Relaxed structures from a DFT study of interstitial C near the interface of SiO2 on 4H-SiC(1-100)

They can include metastable forms and reference structures, such as a clean host or a free molecule. Learned potentials proposed many of the starting structures, and made any amorphous part.

A periodic cell (C81H4O69Si112, charge +2), relaxed in r2SCAN:
266
Lattice="12.3112 0 0 0 10.0772 0 -0.1149 0.7693 25.09" pbc="T T T"
Si 7.628 5.147 0.189
Si 4.532 5.271 0.173
C 7.766 7.055 0.192
C 1.491 7.182 0.225
C 4.61 7.185 0.153
H 3.04 10.033 0.166
Si 10.748 5.135 0.339
Si 1.484 5.292 0.306
C 10.74 7.03 0.351
C 6.079 4.569 1.048
Si 6.098 2.682 1.13
Si 3.031 2.781 1.125
C 9.159 4.538 1.129
Si 3.056 7.766 1.129
Si 6.159 7.773 1.065
Si 9.189 2.692 1.223
Si 12.299 2.651 1.153
C 12.303 4.54 1.166
C 3.038 4.676 1.182
Si 9.214 7.768 1.204
Si 12.286 7.769 1.177
C 3.048 9.632 1.19
C 12.239 9.642 1.185
C 6.174 9.651 1.152
C 9.199 9.654 1.171
Si 1.503 0.199 2.039
Si 4.595 0.205 2.02
C 1.531 2.091 2.03
C 4.556 2.101 2.003
Si 7.667 0.192 2.087
Si 10.73 0.19 2.094
C 7.637 2.085 2.063
C 10.748 2.083 2.069
Si 6.112 5.216 2.874
Si 9.183 5.213 2.915
Si 12.284 5.205 2.943
Si 3.047 5.254 2.945
C 3.055 7.142 2.914
C 6.152 7.116 2.853
C 9.209 7.11 2.941
C 12.285 7.105 2.933
Si 1.514 2.711 3.815
Si 4.574 2.713 3.797
Si 7.654 2.708 3.827
Si 10.744 2.707 3.833
C 1.513 4.601 3.839
C 4.588 4.604 3.804
C 7.647 4.597 3.8
C 10.731 4.595 3.815
Si 7.663 7.742 3.816
Si 10.751 7.739 3.839
Si 1.514 7.753 3.823
Si 4.602 7.758 3.786
C 1.503 9.64 3.817
C 4.599 9.644 3.8
C 7.672 9.627 3.843
C 10.739 9.626 3.85
Si 3.049 0.191 4.699
Si 6.125 0.193 4.709
Si 9.206 0.188 4.735
Si 12.283 0.191 4.723
C 3.047 2.086 4.7
C 6.115 2.086 4.692
C 9.203 2.085 4.717
C 12.284 2.087 4.711
Si 1.505 5.233 5.615
Si 4.589 5.233 5.583
Si 7.66 5.231 5.586
Si 10.738 5.231 5.597
C 1.511 7.127 5.605
C 4.599 7.13 5.571
C 7.67 7.124 5.589
C 10.747 7.122 5.609
Si 3.043 2.713 6.472
Si 6.125 2.712 6.461
Si 9.209 2.713 6.493
Si 12.277 2.715 6.486
C 3.053 4.603 6.496
C 6.121 4.599 6.467
C 9.205 4.602 6.485
C 12.27 4.604 6.5
Si 3.057 7.75 6.482
Si -0.031 7.75 6.504
Si 6.133 7.753 6.474
Si 9.208 7.751 6.493
C -0.029 9.638 6.498
C 3.048 9.638 6.478
C 6.133 9.64 6.481
C 9.214 9.639 6.505
C 4.589 2.087 7.333
C 1.498 2.088 7.362
C 7.664 2.089 7.358
C 10.751 2.096 7.4
Si 1.507 10.271 7.377
Si 4.588 10.269 7.357
Si 7.671 10.273 7.374
Si 10.751 10.275 7.399
Si 6.122 5.234 8.237
C 6.144 7.126 8.245
Si 3.054 5.233 8.284
Si 9.209 5.238 8.266
Si 12.263 5.236 8.284
C -0.038 7.128 8.291
C 3.06 7.127 8.269
C 9.211 7.131 8.272
Si 1.489 2.709 9.132
Si 4.593 2.716 9.086
Si 7.663 2.719 9.126
C 7.656 4.606 9.106
Si 4.618 7.743 9.139
C 4.596 9.627 9.126
C 7.68 9.645 9.15
Si 10.753 2.724 9.189
C 1.491 4.599 9.156
C 4.609 4.604 9.174
C 10.729 4.615 9.216
Si 1.513 7.753 9.156
Si 7.674 7.76 9.152
Si 10.73 7.759 9.187
C 1.504 9.639 9.159
C 10.758 9.648 9.18
C 3.054 2.058 9.925
C 6.111 2.084 9.971
C 9.197 2.09 10.027
Si 3.06 10.239 10.014
Si 6.127 10.277 9.998
Si 9.217 10.285 10.048
C -0.012 2.109 10.117
Si -0.02 10.282 10.086
Si 1.487 5.247 10.923
Si 7.648 5.249 10.851
C 1.517 7.138 10.939
C 4.658 7.125 10.927
C 7.678 7.147 10.944
Si 4.647 5.232 10.987
Si 10.722 5.27 11.02
C 10.711 7.163 11.002
Si 3.038 2.711 11.623
Si 6.066 2.694 11.722
Si 9.212 2.704 11.794
C 3.036 4.598 11.758
C 9.125 4.578 11.78
Si 3.107 7.71 11.779
Si -0.03 7.775 11.816
Si 6.161 7.814 11.816
C 3.075 9.582 11.803
C 6.138 9.688 11.769
C 9.222 9.705 11.847
Si -0.01 2.768 11.933
C 6.21 4.568 11.879
C -0.043 4.662 11.938
Si 9.174 7.828 11.877
C -0.015 9.639 11.887
C 4.519 2.104 12.606
C 7.607 2.137 12.642
C 1.617 2.061 12.669
C 10.736 2.104 12.717
Si 1.57 10.233 12.698
Si 4.591 10.29 12.662
Si 7.649 10.352 12.665
Si 10.769 10.314 12.776
O 8.714 4.958 13.158
O 3.283 6.939 13.235
O 12.231 7.117 13.324
Si 7.172 4.463 13.534
Si 2.994 5.348 13.461
O 6.347 7.498 13.46
O 8.952 7.577 13.525
Si 0.088 5.521 13.617
H 10.667 2.487 13.745
O 7.325 2.85 13.902
O 2.13 2.533 13.972
Si 3.774 2.792 14.14
H 4.627 9.832 14.068
O 1.565 5.258 14.209
O 1.713 9.719 14.234
O 7.601 9.744 14.194
O 4.016 4.423 14.346
Si 7.615 8.112 14.291
O 10.847 9.871 14.367
O 11.391 5.108 14.829
O 6.738 5.135 14.922
O 4.224 2.101 15.507
O 2.817 7.718 15.718
Si 1.779 8.971 15.657
O 7.58 7.92 15.934
O 0.242 8.473 15.947
Si 11.254 9.439 15.861
Si 11.423 4.6 16.35
O 11.141 3.011 16.415
Si 6.125 5.154 16.408
O 5.097 6.391 16.495
O 9.918 8.805 16.566
O 11.629 0.562 16.85
Si 3.983 7.504 16.833
O 2.3 10.053 16.764
Si 4.255 2.825 16.95
O 5.58 3.752 16.995
Si 8.408 8.753 17.027
O 0.499 4.902 17.146
O 4.647 8.989 17.113
O 3.051 3.887 17.17
O 10.125 5.233 17.15
O 7.443 5.386 17.354
Si 11.819 1.994 17.486
O 1.048 2.405 17.723
Si 3.608 10.119 17.736
O 4.214 1.538 17.942
Si 1.605 3.925 17.87
O 7.695 9.873 17.927
Si 8.814 4.957 18.019
O 3.205 7.078 18.192
O 8.685 7.634 18.485
O 11.124 2.133 18.931
O 8.757 3.71 18.981
C 8.917 6.614 19.032
O 3.209 9.556 19.207
O 1.797 4.338 19.411
Si 3.264 7.965 19.55
O 9.53 9.776 19.614
Si 7.936 10.138 19.577
O 7.71 1.604 20.078
O 4.712 7.633 20.187
O 11.572 8.056 20.35
Si 8.512 3.001 20.444
O 1.974 7.585 20.411
O 6.959 9.1 20.371
Si 11.331 2.089 20.54
Si 10.633 9.34 20.739
Si 1.197 4.313 20.911
O 11.58 10.628 20.991
O 9.914 2.613 21.13
O 0.206 3.038 21.058
O 0.341 5.69 21.104
Si 0.538 7.3 21.079
Si 6.022 7.927 21.069
O 6.883 6.549 21.203
O 7.865 4.147 21.406
O 9.612 9.004 21.94
O 2.444 4.129 21.952
Si 7.81 5.601 22.164
O 9.217 6.446 22.302
O 5.49 8.271 22.537
O 0.576 7.917 22.559
Si 9.341 7.898 23.056
O 2.936 8.93 23.09
Si 2.752 4.5 23.497
Si 1.403 8.789 23.628
Si 4.471 8.903 23.61
O 7.339 5.429 23.708
O 0.777 10.307 23.675
O 4.987 10.46 23.711
O 7.655 0.895 23.845
O 4.105 5.412 23.75
O 10.502 0.871 23.877
O 1.467 5.424 23.896
O 7.97 8.226 23.901
H 10.682 5.496 24.014
O 10.612 8.136 24.039
Si 6.175 1.104 24.543
Si 11.992 1.042 24.557
Si 9.078 1.207 24.592
O 2.862 3.254 24.569
O 5.957 2.714 24.738
O -0.089 2.661 24.759
O 9.083 2.829 24.806

A periodic cell (C81H4O69Si112, charge +2), relaxed in r2SCAN:
266
Lattice="12.3112 0 0 0 10.0772 0 -0.1149 0.7693 25.09" pbc="T T T"
C 4.62 7.192 0.118
Si 7.632 5.177 0.195
Si 4.554 5.273 0.166
C 7.78 7.082 0.188
C 1.485 7.186 0.193
H 3.047 10.05 0.163
Si 10.764 5.147 0.343
Si 1.503 5.288 0.28
C 10.757 7.046 0.345
Si 6.17 7.785 1.039
Si 6.106 2.697 1.136
Si 3.039 2.783 1.143
C 6.09 4.584 1.058
C 9.167 4.554 1.123
Si 3.067 7.771 1.103
C 6.175 9.665 1.149
Si 9.194 2.708 1.225
Si 12.303 2.662 1.157
C 0.011 4.548 1.156
C 3.049 4.682 1.171
Si 9.226 7.779 1.187
Si 12.291 7.772 1.174
C 3.051 9.638 1.182
C 12.239 9.65 1.179
C 9.202 9.668 1.175
Si 1.507 0.204 2.035
Si 4.599 0.211 2.018
C 1.533 2.096 2.032
C 4.564 2.109 2.01
Si 7.67 0.201 2.088
Si 10.732 0.2 2.096
C 7.643 2.096 2.065
C 10.753 2.094 2.069
C 6.156 7.127 2.838
Si 6.118 5.227 2.875
Si 9.19 5.224 2.912
Si 12.296 5.211 2.938
Si 3.053 5.26 2.937
C 3.058 7.148 2.895
C 9.217 7.121 2.932
C 12.294 7.112 2.929
Si 1.517 2.716 3.818
Si 4.579 2.719 3.801
Si 7.658 2.717 3.828
Si 10.748 2.715 3.834
C 1.52 4.606 3.835
C 4.591 4.611 3.802
C 7.653 4.606 3.799
C 10.739 4.603 3.808
Si 7.669 7.748 3.805
Si 10.755 7.745 3.832
Si 1.521 7.759 3.816
Si 4.607 7.764 3.773
C 1.506 9.645 3.814
C 4.6 9.65 3.798
C 7.674 9.635 3.842
C 10.743 9.632 3.85
Si 3.052 0.194 4.697
Si 6.127 0.198 4.707
Si 9.208 0.193 4.733
Si 12.286 0.195 4.723
C 3.049 2.09 4.7
C 6.119 2.091 4.693
C 9.206 2.091 4.716
C 12.287 2.092 4.712
Si 1.508 5.237 5.612
Si 4.589 5.238 5.58
Si 7.662 5.237 5.583
Si 10.741 5.236 5.592
C 1.513 7.13 5.6
C 4.598 7.134 5.563
C 7.67 7.129 5.582
C 10.748 7.126 5.604
Si 3.042 2.715 6.473
Si 6.125 2.715 6.461
Si 9.21 2.716 6.491
Si 12.277 2.717 6.485
C 3.053 4.605 6.495
C 6.122 4.602 6.465
C 9.207 4.605 6.482
C 12.271 4.606 6.498
Si -0.03 7.753 6.502
Si 3.058 7.752 6.48
Si 6.132 7.756 6.47
Si 9.208 7.755 6.489
C -0.029 9.64 6.498
C 3.047 9.64 6.478
C 6.13 9.643 6.48
C 9.214 9.642 6.503
C 4.588 2.087 7.333
C 1.498 2.089 7.364
C 7.665 2.09 7.356
C 10.751 2.098 7.4
Si 1.506 10.271 7.38
Si 4.586 10.269 7.359
Si 7.67 10.274 7.373
Si 10.75 10.275 7.399
Si 6.119 5.236 8.234
C 6.14 7.127 8.243
Si 3.05 5.233 8.283
Si 9.207 5.24 8.262
Si 12.261 5.237 8.283
C 3.058 7.126 8.269
C 9.208 7.131 8.269
C 12.271 7.128 8.29
Si 1.484 2.708 9.133
Si 4.587 2.715 9.085
Si 7.66 2.718 9.122
C 7.654 4.605 9.103
Si 4.615 7.741 9.146
C 4.59 9.625 9.129
C 7.676 9.643 9.147
Si 10.751 2.724 9.187
C 1.486 4.596 9.159
C 4.606 4.603 9.172
C 10.726 4.614 9.218
Si 1.51 7.751 9.16
Si 7.671 7.759 9.154
Si 10.727 7.757 9.19
C 1.498 9.638 9.163
C 10.754 9.646 9.181
C 3.049 2.054 9.928
C 6.108 2.079 9.966
C 9.194 2.087 10.025
Si 3.053 10.234 10.025
Si 6.123 10.272 10
C -0.017 2.107 10.121
Si -0.027 10.279 10.096
Si 9.212 10.28 10.05
Si 7.642 5.25 10.847
Si 1.478 5.245 10.929
C 1.513 7.134 10.94
C 4.654 7.122 10.934
C 7.673 7.143 10.942
Si 4.639 5.229 10.986
Si 10.717 5.267 11.024
C 10.704 7.157 11.005
Si 3.03 2.707 11.625
Si 6.056 2.689 11.713
Si 9.21 2.696 11.788
C 3.029 4.593 11.758
C 9.113 4.569 11.787
Si 3.101 7.702 11.792
Si -0.035 7.771 11.821
Si 6.162 7.809 11.834
C 3.063 9.575 11.816
C 6.13 9.684 11.768
C 9.212 9.699 11.841
Si -0.021 2.765 11.937
C 6.205 4.557 11.866
C -0.053 4.658 11.95
Si 9.164 7.822 11.89
C -0.029 9.633 11.896
C 4.513 2.095 12.604
C 7.599 2.123 12.644
C 1.61 2.048 12.676
C 10.725 2.092 12.726
Si 1.552 10.218 12.721
Si 4.586 10.281 12.668
Si 7.642 10.333 12.68
Si 10.745 10.298 12.795
O 8.703 4.946 13.158
O 3.277 6.929 13.248
O -0.062 7.122 13.328
Si 7.153 4.459 13.527
Si 2.988 5.336 13.468
O 6.356 7.496 13.464
O 8.946 7.57 13.526
Si 0.08 5.525 13.639
H 10.649 2.486 13.75
O 7.325 2.837 13.882
O 2.119 2.515 13.972
Si 3.764 2.773 14.144
H 4.623 9.826 14.074
O 1.56 5.24 14.213
O 7.59 9.732 14.196
O 4.003 4.399 14.342
Si 7.619 8.102 14.341
O 1.678 9.706 14.26
O 10.773 9.839 14.37
O 11.387 5.154 14.85
O 6.649 5.106 14.88
O 4.201 2.059 15.504
Si 1.676 8.976 15.699
O 2.679 7.691 15.778
O 7.573 7.85 15.943
Si 11.106 9.453 15.905
O 0.137 8.536 16.007
Si 11.322 4.759 16.413
Si 6.082 5.143 16.389
O 5.011 6.365 16.414
O 10.964 3.178 16.488
O 9.849 8.782 16.643
O 11.438 0.666 16.805
Si 3.92 7.468 16.808
O 2.2 10.043 16.823
Si 4.202 2.805 16.94
O 5.501 3.75 16.988
O 2.975 3.856 17.1
O 10.126 5.568 17.137
O 4.552 8.972 17.081
O 0.445 4.953 17.207
Si 8.39 8.436 17.244
O 7.387 5.335 17.282
Si 11.678 2.089 17.44
O 0.937 2.416 17.61
Si 3.538 10.094 17.746
Si 1.542 3.903 17.818
O 4.128 1.521 17.95
Si 8.762 5.637 18.017
O 7.632 9.722 17.965
O 3.252 7.019 18.236
O 8.609 7.246 18.367
O 11.093 2.229 18.94
O 8.876 4.492 19.177
O 3.196 9.479 19.234
O 1.833 4.184 19.392
Si 3.57 7.919 19.539
Si 7.796 10.415 19.451
O 9.391 10.159 19.649
O 7.678 1.986 19.703
C 0.043 7.849 19.717
O 11.39 8.551 19.683
O 5.123 7.755 19.887
Si 8.462 3.359 20.285
Si 11.231 2.266 20.537
O 6.967 9.506 20.534
O 2.64 7.36 20.75
Si 10.405 9.675 20.735
Si 1.328 4.18 20.914
O 9.807 2.822 21.044
Si 6.189 8.139 21.033
O 11.465 0.723 21.08
O 0.172 3.08 21.117
O 0.626 5.639 21.175
Si 1.128 7.143 21.178
O 7.099 6.824 21.275
O 7.706 4.245 21.434
O 9.698 8.822 21.83
O 2.545 3.983 21.975
Si 7.818 5.683 22.189
O 9.314 6.349 22.404
O 0.651 8.014 22.419
O 5.368 8.322 22.402
Si 9.413 7.831 23.072
O 2.922 9.029 23.121
Si 2.81 4.45 23.509
Si 1.399 8.848 23.632
Si 4.472 8.936 23.58
O 7.293 5.502 23.717
O 0.735 10.335 23.65
O 5.007 10.481 23.701
O 7.657 0.902 23.848
O 4.151 5.371 23.755
O 10.481 0.875 23.864
O 1.532 5.421 23.858
O 8.034 8.229 23.873
H 10.724 5.489 24.028
O 10.697 8.145 24.012
Si 6.18 1.125 24.546
Si 11.966 1.061 24.56
Si 9.068 1.222 24.602
O 2.873 3.225 24.595
O 5.964 2.733 24.742
O -0.103 2.675 24.758
O 9.085 2.843 24.808

A periodic cell (C81H4O69Si112), relaxed in r2SCAN:
266
Lattice="12.3112 0 0 0 10.0772 0 -0.1149 0.7693 25.09" pbc="T T T"
Si 7.629 5.151 0.179
Si 4.533 5.271 0.173
C 7.761 7.061 0.197
C 1.492 7.178 0.232
C 4.607 7.184 0.151
H 3.039 10.028 0.169
Si 10.758 5.141 0.346
Si 1.484 5.289 0.313
C 10.744 7.034 0.368
Si 6.099 2.687 1.133
Si 3.032 2.78 1.127
C 9.16 4.539 1.127
C 6.079 4.571 1.052
Si 3.058 7.76 1.123
Si 6.165 7.765 1.05
Si 12.3 2.65 1.157
Si 9.191 2.695 1.223
C -0.005 4.535 1.177
C 3.039 4.673 1.185
Si 9.215 7.754 1.193
Si 12.284 7.758 1.178
C 3.047 9.629 1.193
C 6.171 9.65 1.154
C 12.239 9.637 1.188
C 9.196 9.65 1.173
Si 1.503 0.194 2.038
Si 4.597 0.201 2.018
C 1.532 2.087 2.033
C 4.556 2.1 2.006
Si 7.669 0.188 2.083
Si 10.727 0.185 2.091
C 7.637 2.084 2.064
C 10.748 2.08 2.071
Si 6.114 5.217 2.873
Si 9.185 5.213 2.913
Si 12.287 5.202 2.948
Si 3.049 5.252 2.947
C 3.056 7.14 2.915
C 6.15 7.116 2.852
C 9.21 7.109 2.946
C 12.289 7.104 2.94
Si 1.516 2.709 3.816
Si 4.574 2.712 3.798
Si 7.654 2.708 3.825
Si 10.745 2.706 3.832
C 1.515 4.599 3.843
C 4.588 4.603 3.806
C 7.648 4.596 3.8
C 10.731 4.593 3.817
Si 1.515 7.75 3.821
Si 7.666 7.737 3.808
Si 10.75 7.734 3.833
Si 4.605 7.754 3.78
C 1.503 9.638 3.819
C 4.598 9.643 3.801
C 7.671 9.626 3.843
C 10.739 9.623 3.85
Si 3.05 0.188 4.695
Si 6.126 0.19 4.704
Si 9.206 0.185 4.73
Si 12.283 0.188 4.719
C 3.047 2.084 4.701
C 6.115 2.084 4.691
C 9.202 2.083 4.716
C 12.284 2.086 4.711
Si 1.507 5.231 5.616
Si 4.59 5.232 5.582
Si 7.66 5.231 5.584
Si 10.738 5.23 5.596
C 1.512 7.126 5.606
C 4.598 7.129 5.571
C 7.668 7.123 5.588
C 10.747 7.121 5.608
Si 3.043 2.712 6.472
Si 6.124 2.711 6.459
Si 9.209 2.712 6.491
Si 12.277 2.713 6.484
C 3.053 4.603 6.497
C 6.121 4.599 6.466
C 9.204 4.602 6.484
C 12.269 4.603 6.499
Si -0.031 7.749 6.501
Si 3.058 7.748 6.48
Si 9.208 7.75 6.488
Si 6.133 7.752 6.47
C -0.03 9.637 6.496
C 3.047 9.637 6.477
C 6.131 9.639 6.479
C 9.213 9.638 6.502
C 4.588 2.086 7.33
C 1.497 2.088 7.361
C 7.663 2.089 7.355
C 10.751 2.096 7.398
Si 1.507 10.27 7.374
Si 4.588 10.268 7.353
Si 7.671 10.272 7.369
Si 10.751 10.274 7.394
Si 6.122 5.234 8.235
C 6.143 7.127 8.243
Si 3.053 5.232 8.284
Si 9.207 5.238 8.265
Si 12.262 5.235 8.283
C -0.039 7.128 8.29
C 3.059 7.127 8.269
C 9.21 7.131 8.269
Si 1.488 2.708 9.132
Si 4.592 2.716 9.084
Si 7.662 2.719 9.123
C 7.654 4.607 9.104
Si 4.619 7.743 9.139
C 4.594 9.628 9.121
C 7.679 9.645 9.144
Si 10.753 2.724 9.188
C 1.489 4.599 9.155
C 4.608 4.605 9.172
C 10.728 4.616 9.214
Si 1.512 7.753 9.155
Si 7.674 7.76 9.15
Si 10.729 7.759 9.186
C 1.502 9.64 9.156
C 10.757 9.648 9.176
C 3.052 2.059 9.922
C 6.109 2.086 9.965
C 9.196 2.092 10.022
Si 3.059 10.239 10.011
Si 6.126 10.279 9.991
Si 9.217 10.286 10.044
C -0.014 2.109 10.114
Si -0.021 10.282 10.085
Si 1.483 5.247 10.925
Si 7.645 5.25 10.852
C 1.515 7.138 10.936
C 4.658 7.127 10.925
C 7.677 7.149 10.938
Si 4.647 5.234 10.988
Si 10.719 5.271 11.022
C 10.708 7.164 11
Si 3.037 2.711 11.621
Si 6.067 2.698 11.719
Si 9.21 2.704 11.791
C 3.033 4.599 11.752
C 9.122 4.579 11.777
Si 3.107 7.711 11.777
Si -0.033 7.775 11.816
Si 6.164 7.817 11.82
C 3.074 9.582 11.799
C 6.135 9.691 11.757
C 9.222 9.708 11.836
Si -0.012 2.768 11.934
C 6.207 4.571 11.876
C -0.047 4.663 11.938
Si 9.169 7.832 11.88
C -0.016 9.639 11.883
C 4.518 2.105 12.6
C 7.606 2.138 12.627
C 1.614 2.06 12.665
C 10.733 2.105 12.713
Si 1.569 10.231 12.7
Si 4.592 10.291 12.656
Si 7.647 10.354 12.655
Si 10.766 10.313 12.78
O 8.71 4.958 13.153
O 3.28 6.939 13.23
O 12.23 7.114 13.32
Si 7.17 4.464 13.547
Si 2.991 5.348 13.458
O 6.353 7.509 13.453
O 8.946 7.587 13.517
Si 0.077 5.517 13.631
H 10.663 2.486 13.741
O 7.32 2.846 13.89
O 2.132 2.532 13.966
Si 3.776 2.793 14.138
H 4.63 9.832 14.06
O 1.563 5.258 14.203
O 1.718 9.717 14.231
O 7.594 9.756 14.173
O 4.014 4.423 14.33
Si 7.615 8.127 14.315
O 10.851 9.869 14.356
O 11.385 5.102 14.831
O 6.724 5.125 14.925
O 4.23 2.106 15.502
O 2.793 7.718 15.722
Si 1.755 8.973 15.665
O 7.556 7.916 15.922
O 0.221 8.481 15.938
Si 11.203 9.42 15.872
O 11.114 3.016 16.407
Si 11.36 4.617 16.376
Si 6.156 5.176 16.44
O 5.074 6.385 16.462
O 9.885 8.766 16.524
O 11.589 0.559 16.841
Si 3.981 7.502 16.821
O 2.282 10.053 16.769
Si 4.251 2.84 16.947
O 5.563 3.771 16.997
O 3.025 3.881 17.146
O 0.471 4.894 17.145
O 10.095 5.268 17.145
Si 8.409 8.599 17.14
O 4.631 8.996 17.087
O 7.431 5.426 17.377
Si 11.784 1.994 17.471
O 1.026 2.39 17.683
Si 3.602 10.121 17.729
Si 1.575 3.909 17.849
O 4.194 1.546 17.932
O 7.698 9.864 17.901
Si 8.816 5.146 18.154
O 3.218 7.081 18.192
O 8.627 7.629 18.441
O 11.132 2.137 18.932
O 8.746 3.75 18.962
C 9.069 6.682 19.233
O 3.224 9.553 19.204
O 1.791 4.295 19.398
Si 7.957 10.131 19.529
Si 3.31 7.962 19.552
O 9.557 9.808 19.61
O 7.724 1.607 20.04
O 4.768 7.639 20.159
O 11.681 8.111 20.323
Si 8.51 3.021 20.395
O 6.981 9.132 20.396
Si 11.311 2.083 20.542
O 2.051 7.566 20.451
Si 10.643 9.316 20.708
Si 1.189 4.3 20.898
O 11.569 10.63 21.005
O 9.902 2.624 21.119
O 0.192 3.035 21.069
O 0.372 5.696 21.086
Si 0.583 7.307 21.068
Si 6.069 7.943 21.064
O 6.893 6.559 21.257
O 7.862 4.137 21.416
O 9.653 8.959 21.929
O 2.437 4.118 21.952
Si 7.83 5.589 22.173
O 9.236 6.398 22.418
O 5.475 8.291 22.519
O 0.606 7.885 22.567
Si 9.362 7.888 23.069
O 2.933 8.948 23.104
Si 2.745 4.495 23.494
Si 1.399 8.78 23.633
Si 4.472 8.906 23.603
O 7.31 5.408 23.718
O 0.771 10.298 23.68
O 4.979 10.468 23.721
O 4.096 5.407 23.754
O 7.649 0.903 23.851
O 10.499 0.871 23.882
O 1.461 5.412 23.906
O 7.983 8.251 23.9
H 10.716 5.483 24.032
O 10.641 8.138 24.044
Si 6.172 1.106 24.547
Si 11.987 1.035 24.558
Si 9.074 1.204 24.593
O 2.862 3.251 24.572
O 5.951 2.715 24.744
O -0.087 2.654 24.766
O 9.085 2.826 24.811
